Relaxed surfaces of BaLa6Al2N6Th (Amm2)

Miller indices refer to the conventional cell with roughly a = 5.3 Å, b = 5.3 Å, c = 24.0 Å. A slab's termination, or an adsorbate's site, needn't be the most stable one. Unless it was free, the lattice is the bulk crystal's, which may come from another functional.

A (100) slab with AlBaLa2N3Th beyond the crystal's formula (Al5Ba3La14N15Th3, net moment 0.1 μB), relaxed in r2SCAN:
40
Lattice="5.3078 0 0 2.6539 11.9552 0 0 0 26.4137" pbc="T T F"
Ba 2.654 11.911 7.402
Al 2.654 2.242 7.904
La 5.308 4.061 7.917
N 2.654 4.184 8.04
Th 2.654 6.552 8.087
N 5.308 6.558 8.1
N 2.654 8.841 8.118
La 5.308 9.031 8.055
Al 5.308 2.036 10.388
N 5.308 3.969 10.387
N 5.308 9.207 10.388
N 2.654 6.548 10.482
La 5.308 11.943 10.49
La 2.654 3.877 10.58
La 5.308 6.516 10.636
La 2.654 9.192 10.585
Al 2.654 2.095 13.207
La 5.308 3.855 13.207
N 2.654 4.058 13.207
Th 2.654 6.501 13.207
N 5.308 6.477 13.207
N 2.654 8.821 13.207
La 5.308 9.112 13.207
Ba 2.654 11.886 13.207
La 2.654 3.877 15.834
La 5.308 6.516 15.778
La 2.654 9.192 15.829
N 2.654 6.548 15.932
La 5.308 11.943 15.924
Al 5.308 2.036 16.026
N 5.308 3.969 16.027
N 5.308 9.207 16.025
Th 2.654 6.552 18.327
N 5.308 6.558 18.314
N 2.654 8.841 18.296
N 2.654 4.184 18.373
La 5.308 9.031 18.358
Al 2.654 2.242 18.51
La 5.308 4.061 18.497
Ba 2.654 11.911 19.012

A (100) slab with AlLa4N3 beyond the crystal's formula (Al5Ba2La16N15Th2, net moment 1.6 μB), relaxed in r2SCAN:
40
Lattice="5.3078 0 0 2.6539 11.9552 0 0 0 26.4137" pbc="T T F"
La 5.329 11.924 7.735
Al 5.295 2.21 7.789
La 2.636 3.995 7.917
N 5.289 4.133 7.974
La 5.287 6.45 8.006
La 2.604 9.021 8.084
N 2.625 6.55 8.197
N 5.589 9.691 8.239
N 2.631 4.009 10.43
Al 2.621 2.057 10.485
N 5.284 6.501 10.468
N 2.671 8.854 10.475
Ba 7.919 11.888 10.495
La 5.286 3.858 10.576
Th 2.644 6.462 10.616
La 5.311 9.084 10.649
La 2.648 0.074 13.207
Al 5.296 2.061 13.207
La 2.64 3.852 13.207
N 5.296 3.994 13.207
La 5.299 6.435 13.207
N 2.647 6.515 13.207
La 2.654 9.075 13.207
N 5.328 9.501 13.207
La 5.286 3.858 15.837
Th 2.644 6.462 15.797
La 5.311 9.084 15.764
Al 2.621 2.057 15.929
N 5.284 6.501 15.946
N 2.671 8.854 15.938
Ba 7.919 11.888 15.918
N 2.631 4.009 15.984
N 2.625 6.55 18.217
N 5.589 9.691 18.175
La 2.604 9.021 18.33
N 5.289 4.133 18.44
La 5.287 6.45 18.408
La 2.636 3.995 18.497
Al 5.295 2.21 18.624
La 5.329 11.924 18.679

A (100) slab with Al2La8N4 beyond the crystal's formula (Al10Ba4La32N28Th4, net moment 3.4 μB), relaxed in r2SCAN:
78
Lattice="10.6156 0 0 2.6539 11.9552 0 0 0 26.4137" pbc="T T F"
La 7.973 0.3 7.656
Al 5.307 2.213 7.729
Al 10.619 2.245 7.72
La 2.646 0.063 7.847
La 2.657 3.984 7.922
La 7.959 3.995 7.92
N 5.304 4.116 7.968
N 10.621 4.159 7.966
La 5.302 6.409 8.014
La 10.621 6.448 7.986
La 2.887 8.976 8.057
La 7.727 8.977 8.051
N 2.676 6.548 8.202
N 7.938 6.558 8.204
N 5.308 9.641 8.24
N 7.963 4.021 10.449
N 2.699 8.869 10.424
N 7.916 8.87 10.421
Ba 7.979 11.872 10.438
Ba 13.249 11.874 10.435
Al 2.649 2.074 10.491
Al 7.966 2.077 10.493
N 2.652 4.025 10.451
N 5.305 6.479 10.484
N 10.617 6.507 10.457
La 5.305 3.844 10.572
La 10.618 3.859 10.578
Th 2.641 6.468 10.622
Th 7.975 6.472 10.622
La 5.309 9.075 10.733
La 10.616 9.08 10.69
La 2.659 0.1 13.207
Al 5.318 2.065 13.207
Al 10.605 2.051 13.207
La 2.641 3.851 13.207
La 7.975 3.856 13.207
N 5.315 3.997 13.207
N 10.608 3.973 13.207
La 5.31 6.403 13.207
N 2.677 6.489 13.207
N 7.937 6.484 13.207
La 10.613 6.481 13.207
La 2.578 9.077 13.207
La 8.042 9.076 13.207
N 10.615 9.193 13.207
N 5.297 9.625 13.207
La 10.612 11.935 13.207
La 5.309 9.075 15.68
La 10.616 9.08 15.723
La 5.305 3.844 15.842
La 10.618 3.859 15.836
Th 2.641 6.468 15.792
Th 7.975 6.472 15.792
Al 2.649 2.074 15.923
Al 7.966 2.077 15.921
N 5.305 6.479 15.93
N 2.652 4.025 15.962
N 7.963 4.021 15.965
N 10.617 6.507 15.957
N 2.699 8.869 15.989
N 7.916 8.87 15.993
Ba 7.979 11.872 15.976
Ba 13.249 11.874 15.979
N 2.676 6.548 18.212
N 7.938 6.558 18.209
N 5.308 9.641 18.174
N 5.304 4.116 18.446
N 10.621 4.159 18.448
La 5.302 6.409 18.4
La 10.621 6.448 18.427
La 2.887 8.976 18.357
La 7.727 8.977 18.363
La 2.657 3.984 18.492
La 7.959 3.995 18.494
La 2.646 0.063 18.566
Al 5.307 2.213 18.685
Al 10.619 2.245 18.693
La 7.973 0.3 18.757

A (100) slab with Ba4La8N4 beyond the crystal's formula (Al8Ba8La32N28Th4, net moment 3.2 μB), relaxed in r2SCAN:
80
Lattice="10.6156 0 0 2.6539 11.9552 0 0 0 31.7206" pbc="T T F"
Ba 10.657 1.048 7.537
Ba 5.28 1.505 8.51
La 5.09 11.465 10.436
La 2.446 4.017 10.518
La 8.173 4.015 10.531
La 10.812 11.56 10.457
La 5.336 6.657 10.591
N 10.615 4.03 10.669
La 10.604 6.59 10.68
La 2.635 8.945 10.749
Al 10.623 2.052 10.781
N 5.326 9.03 10.764
La 7.986 9.031 10.765
N 2.635 6.5 10.857
N 7.971 6.538 10.859
N 10.667 9.252 10.874
Ba 5.306 0.025 12.986
Al 2.549 2.028 12.992
Al 8.064 2.042 13.012
N 2.65 3.97 13.046
N 7.973 3.993 13.062
N 5.321 6.398 13.082
N 10.602 6.495 13.14
La 5.316 3.774 13.213
N 2.648 8.8 13.214
N 7.961 8.879 13.164
La 10.613 3.914 13.275
Th 2.706 6.405 13.253
Th 7.918 6.439 13.253
La 5.303 9.039 13.297
La 10.617 9.025 13.349
Ba 2.663 11.768 13.352
La 2.687 0.106 15.86
La 7.927 0.091 15.86
Al 5.309 2.024 15.86
Al 10.604 2.066 15.86
La 2.656 3.789 15.86
La 7.958 3.812 15.86
N 5.307 3.954 15.86
N 10.615 3.999 15.86
La 5.316 6.38 15.86
La 10.606 6.393 15.86
N 2.657 6.468 15.86
N 7.961 6.516 15.86
La 2.701 8.994 15.86
La 7.905 9.081 15.86
N 5.264 9.567 15.86
N 10.623 9.62 15.86
La 10.613 3.914 18.446
La 5.303 9.039 18.424
La 10.617 9.025 18.371
Ba 2.663 11.768 18.368
La 5.316 3.774 18.507
Th 2.706 6.405 18.468
Th 7.918 6.439 18.467
N 2.648 8.8 18.507
N 5.321 6.398 18.638
N 10.602 6.495 18.581
N 7.961 8.879 18.557
Ba 5.306 0.025 18.735
Al 2.549 2.028 18.728
Al 8.064 2.042 18.708
N 2.65 3.97 18.675
N 7.973 3.993 18.658
N 10.667 9.252 20.847
Al 10.623 2.052 20.939
N 2.635 6.5 20.864
N 7.971 6.538 20.862
La 10.604 6.59 21.041
La 2.635 8.945 20.972
N 5.326 9.03 20.956
La 7.986 9.031 20.956
N 10.615 4.03 21.051
La 5.336 6.657 21.129
La 2.446 4.017 21.202
La 8.173 4.015 21.189
La 5.09 11.465 21.284
La 10.812 11.56 21.264
Ba 5.28 1.505 23.211
Ba 10.657 1.048 24.183
